Relaxed structures: I41md NbP(001) on Pnma BaCO3(101)

10 cells of NbP(001) on 2 of BaCO3(101), with [130] along [010]; the film is strained by +3.4% and +1.0% in the plane and −1.9% along its normal. The learned potential PET-MAD placed the film on the substrate, for up to three pairs of terminations. DFT then relaxed up to 6 Å on each side of the interface, with the rest of the substrate held and the rest of the film rigid, and the same atoms of each slab alone.

The interface (32 Ba, 32 C, 50 Nb, 96 O and 50 P atoms), relaxed in r2SCAN+rVV10:
260
Lattice="10.6455 0 0 0 10.9029 0 0 0 48" pbc="T T F"
O 2.86 10.708 7.247
O 8.183 10.708 7.247
O 5.108 10.702 7.258
O 10.431 10.702 7.258
C 3.984 0.339 7.547
C 9.306 0.339 7.547
Ba 1.323 2.091 7.612
Ba 6.646 2.091 7.612
O 0.213 4.519 8.063
O 2.439 4.506 8.078
O 5.535 4.519 8.063
O 7.762 4.506 8.078
O 3.985 1.497 8.159
O 9.307 1.497 8.159
C 1.327 5.086 8.337
C 6.65 5.086 8.337
Ba 1.328 8.829 8.353
Ba 6.651 8.829 8.353
O 1.331 6.248 8.935
O 6.654 6.248 8.935
O 3.989 8.286 9.2
O 9.312 8.286 9.2
Ba 3.989 5.659 9.961
Ba 9.312 5.659 9.961
C 3.989 9.294 9.996
C 9.312 9.294 9.996
O 1.33 2.111 10.232
O 6.653 2.111 10.232
O 2.875 9.822 10.376
O 5.105 9.817 10.381
O 8.197 9.822 10.376
O 10.428 9.817 10.381
Ba 3.992 1.452 10.94
Ba 9.315 1.452 10.94
C 1.33 3.216 10.908
C 6.653 3.216 10.908
O 2.446 3.745 11.265
O 7.769 3.745 11.265
O 0.215 3.75 11.259
O 5.538 3.75 11.259
O 2.871 7.011 12.28
O 5.113 7.011 12.28
O 8.194 7.011 12.28
O 10.436 7.011 12.28
Ba 1.331 9.323 12.603
Ba 6.653 9.323 12.603
C 3.992 7.542 12.652
C 9.315 7.542 12.652
O 0.21 0.952 13.144
O 2.452 0.952 13.144
O 5.532 0.952 13.144
O 7.774 0.952 13.144
O 3.992 8.628 13.356
O 9.315 8.628 13.356
C 1.331 1.482 13.517
C 6.653 1.482 13.517
Ba 1.331 5.095 13.463
Ba 6.653 5.095 13.463
O 1.331 2.512 14.301
O 6.653 2.512 14.301
O 3.992 4.622 14.372
O 9.315 4.622 14.372
Ba 3.992 2.038 15.21
Ba 9.315 2.038 15.21
C 3.992 5.652 15.156
C 9.315 5.652 15.156
O 1.331 9.408 15.317
O 6.653 9.408 15.317
O 2.871 6.181 15.529
O 5.113 6.181 15.529
O 8.194 6.181 15.529
O 10.436 6.181 15.529
C 1.331 10.495 16.021
C 6.653 10.495 16.021
Ba 3.992 8.714 16.07
Ba 9.315 8.714 16.07
O 0.21 0.122 16.393
O 2.452 0.122 16.393
O 5.532 0.122 16.393
O 7.774 0.122 16.393
O 2.871 3.404 17.41
O 5.113 3.404 17.41
O 8.194 3.404 17.41
O 10.436 3.404 17.41
Ba 1.331 5.716 17.733
Ba 6.653 5.716 17.733
C 3.992 3.935 17.782
C 9.315 3.935 17.782
O 0.21 8.248 18.274
O 2.452 8.248 18.274
O 5.532 8.248 18.274
O 7.774 8.248 18.274
O 3.992 5.021 18.486
O 9.315 5.021 18.486
Ba 1.331 1.488 18.593
Ba 6.653 1.488 18.593
C 1.331 8.778 18.647
C 6.653 8.778 18.647
O 1.331 9.807 19.431
O 6.653 9.807 19.431
O 3.992 1.014 19.502
O 9.315 1.014 19.502
C 3.992 2.044 20.286
C 9.315 2.044 20.286
Ba 3.992 9.334 20.34
Ba 9.315 9.334 20.34
O 1.331 5.801 20.447
O 6.653 5.801 20.447
O 2.871 2.574 20.659
O 5.113 2.574 20.659
O 8.194 2.574 20.659
O 10.436 2.574 20.659
Ba 3.992 5.106 21.2
Ba 9.315 5.106 21.2
C 1.331 6.887 21.151
C 6.653 6.887 21.151
O 0.218 7.403 21.544
O 2.444 7.425 21.52
O 5.532 7.405 21.532
O 7.762 7.423 21.516
O 8.234 10.679 22.54
O 5.094 10.608 22.572
O 2.861 10.547 22.748
O 10.466 10.597 22.715
Ba 6.654 2.059 22.808
C 3.982 0.267 22.914
Ba 1.337 2.119 22.858
C 9.34 0.268 22.98
O 2.359 4.729 23.201
O 3.981 1.455 23.403
O 0.149 4.54 23.445
O 7.707 4.583 23.412
O 5.475 4.513 23.473
O 9.337 1.38 23.645
C 1.266 5.118 23.752
C 6.587 5.068 23.834
Ba 1.337 8.556 23.841
Ba 6.626 8.682 23.811
O 9.269 7.893 24.319
O 1.287 6.057 24.629
O 6.571 6.063 24.648
O 4.08 8.085 24.916
O 6.389 1.648 25.433
O 2.179 3.095 25.425
C 9.219 8.559 25.428
O 8.545 9.631 25.502
Ba 3.888 5.302 25.593
Ba 9.226 5.459 25.575
C 4.034 8.802 25.976
Ba 3.629 0.831 26.075
C 6.278 2.648 26.218
C 1.209 2.865 26.212
Ba 9.007 1.136 26.32
O 9.867 8.07 26.444
O 2.853 9.076 26.487
O 5.089 9.356 26.47
O 1.001 1.619 26.58
O 5.107 3.019 26.626
O 7.341 3.29 26.593
O 0.389 3.791 26.562
Nb 9.836 8.015 28.611
Nb 2.314 8.908 28.611
Nb 5.717 10.088 28.637
Nb 0.187 4.535 28.725
Nb 1.369 1.436 28.827
Nb 4.407 2.526 28.764
Nb 7.78 3.636 28.779
Nb 6.478 6.81 28.784
Nb 3.488 5.826 28.916
Nb 8.703 0.239 28.999
P 3.485 0.217 29.418
P 6.571 1.447 29.469
P 9.821 2.445 29.549
P 2.345 3.615 29.543
P 5.581 4.635 29.547
P 8.759 5.84 29.479
P 1.222 6.791 29.501
P 4.479 8.043 29.538
P 7.694 8.906 29.538
P 0.301 10.091 29.507
Nb 5.026 0.837 31.406
Nb 8.204 1.935 31.445
Nb 7.152 5.222 31.447
Nb 10.333 6.303 31.445
Nb 2.896 7.377 31.437
Nb 6.084 8.473 31.448
Nb 9.287 9.565 31.447
Nb 1.851 10.626 31.416
Nb 0.763 3.022 31.46
Nb 3.962 4.123 31.462
P 2.897 1.923 32.347
P 0.771 8.469 32.35
P 10.357 0.837 32.366
P 6.085 3.022 32.363
P 9.274 4.117 32.351
P 1.819 5.203 32.371
P 5.02 6.299 32.375
P 8.218 7.389 32.369
P 3.963 9.569 32.361
P 7.15 10.652 32.357
Nb 3.427 0.297 34.246
Nb 6.621 1.388 34.246
Nb 9.814 2.478 34.246
Nb 2.362 3.568 34.246
Nb 5.556 4.658 34.246
Nb 8.75 5.749 34.246
Nb 1.298 6.839 34.246
Nb 4.492 7.929 34.246
Nb 7.685 9.02 34.246
Nb 0.233 10.11 34.246
P 8.751 0.297 35.155
P 1.299 1.387 35.155
P 4.493 2.477 35.155
P 7.686 3.568 35.155
P 0.234 4.658 35.155
P 3.428 5.748 35.155
P 6.622 6.838 35.155
P 9.815 7.929 35.155
P 2.364 9.019 35.155
P 5.557 10.109 35.155
Nb 10.35 0.838 37.034
Nb 2.898 1.929 37.034
Nb 6.092 3.019 37.034
Nb 9.286 4.109 37.034
Nb 1.834 5.199 37.034
Nb 5.028 6.29 37.034
Nb 8.221 7.38 37.034
Nb 0.769 8.47 37.034
Nb 3.963 9.56 37.034
Nb 7.157 10.651 37.034
P 5.029 0.838 37.963
P 8.222 1.928 37.963
P 0.77 3.018 37.963
P 3.964 4.108 37.963
P 7.158 5.199 37.963
P 10.351 6.289 37.963
P 2.899 7.379 37.963
P 6.093 8.469 37.963
P 9.287 9.56 37.963
P 1.835 10.65 37.963
Nb 8.757 0.292 39.888
Nb 1.305 1.382 39.888
Nb 4.499 2.473 39.888
Nb 7.693 3.563 39.888
Nb 0.241 4.653 39.888
Nb 3.435 5.743 39.888
Nb 6.628 6.834 39.888
Nb 9.822 7.924 39.888
Nb 2.37 9.014 39.888
Nb 5.564 10.104 39.888
P 3.433 0.29 40.726
P 6.626 1.38 40.726
P 9.82 2.47 40.726
P 2.368 3.56 40.726
P 5.562 4.651 40.726
P 8.755 5.741 40.726
P 1.304 6.831 40.726
P 4.497 7.922 40.726
P 7.691 9.012 40.726
P 0.239 10.102 40.726

The strained slab of I41md NbP(001) alone (50 Nb and 50 P atoms), relaxed in r2SCAN+rVV10:
100
Lattice="10.6455 0 0 0 10.9029 0 0 0 25.6" pbc="T T F"
Nb 4.499 2.44 6.748
Nb 7.693 3.528 6.747
Nb 0.242 4.615 6.748
Nb 3.436 5.703 6.749
Nb 8.757 0.261 6.752
Nb 1.306 1.351 6.75
Nb 6.63 6.792 6.751
Nb 9.824 7.884 6.753
Nb 2.371 8.977 6.753
Nb 5.564 10.071 6.753
P 3.434 0.258 7.478
P 6.628 1.349 7.481
P 9.822 2.438 7.483
P 2.371 3.527 7.485
P 5.565 4.616 7.484
P 8.759 5.705 7.482
P 1.308 6.795 7.48
P 4.501 7.886 7.477
P 7.694 8.978 7.475
P 0.241 10.069 7.476
Nb 5.032 0.801 9.403
Nb 8.226 1.892 9.404
Nb 0.774 2.982 9.405
Nb 3.968 4.072 9.405
Nb 7.162 5.161 9.405
Nb 10.356 6.252 9.404
Nb 2.904 7.342 9.403
Nb 6.097 8.432 9.402
Nb 9.29 9.523 9.401
Nb 1.838 10.614 9.402
P 10.355 0.8 10.328
P 2.903 1.891 10.329
P 6.097 2.981 10.329
P 9.29 4.072 10.329
P 1.839 5.162 10.329
P 5.033 6.253 10.329
P 8.226 7.343 10.328
P 0.774 8.433 10.328
P 3.968 9.523 10.328
P 7.161 10.613 10.328
Nb 3.436 0.256 12.21
Nb 6.629 1.346 12.21
Nb 9.823 2.437 12.21
Nb 2.371 3.527 12.21
Nb 5.565 4.617 12.21
Nb 8.758 5.707 12.21
Nb 1.306 6.798 12.21
Nb 4.5 7.888 12.21
Nb 7.694 8.978 12.21
Nb 0.242 10.069 12.21
P 8.759 0.256 13.119
P 1.307 1.346 13.119
P 4.501 2.436 13.119
P 7.695 3.526 13.119
P 0.243 4.617 13.119
P 3.437 5.707 13.119
P 6.63 6.797 13.119
P 9.824 7.888 13.119
P 2.372 8.978 13.119
P 5.566 10.068 13.119
Nb 10.359 0.797 14.998
Nb 2.907 1.887 14.998
Nb 6.101 2.978 14.998
Nb 9.294 4.068 14.998
Nb 1.842 5.158 14.998
Nb 5.036 6.248 14.998
Nb 8.23 7.339 14.998
Nb 0.778 8.429 14.998
Nb 3.971 9.519 14.998
Nb 7.165 10.61 14.998
P 5.037 0.796 15.927
P 8.231 1.886 15.927
P 0.779 2.977 15.927
P 3.972 4.067 15.927
P 7.166 5.157 15.927
P 10.36 6.248 15.927
P 2.908 7.338 15.927
P 6.101 8.428 15.927
P 9.295 9.518 15.927
P 1.843 10.609 15.927
Nb 8.766 0.251 17.852
Nb 1.314 1.341 17.852
Nb 4.508 2.431 17.852
Nb 7.701 3.522 17.852
Nb 0.249 4.612 17.852
Nb 3.443 5.702 17.852
Nb 6.637 6.792 17.852
Nb 9.83 7.883 17.852
Nb 2.378 8.973 17.852
Nb 5.572 10.063 17.852
P 3.441 0.248 18.69
P 6.635 1.339 18.69
P 9.828 2.429 18.69
P 2.377 3.519 18.69
P 5.57 4.609 18.69
P 8.764 5.7 18.69
P 1.312 6.79 18.69
P 4.506 7.88 18.69
P 7.699 8.971 18.69
P 0.247 10.061 18.69
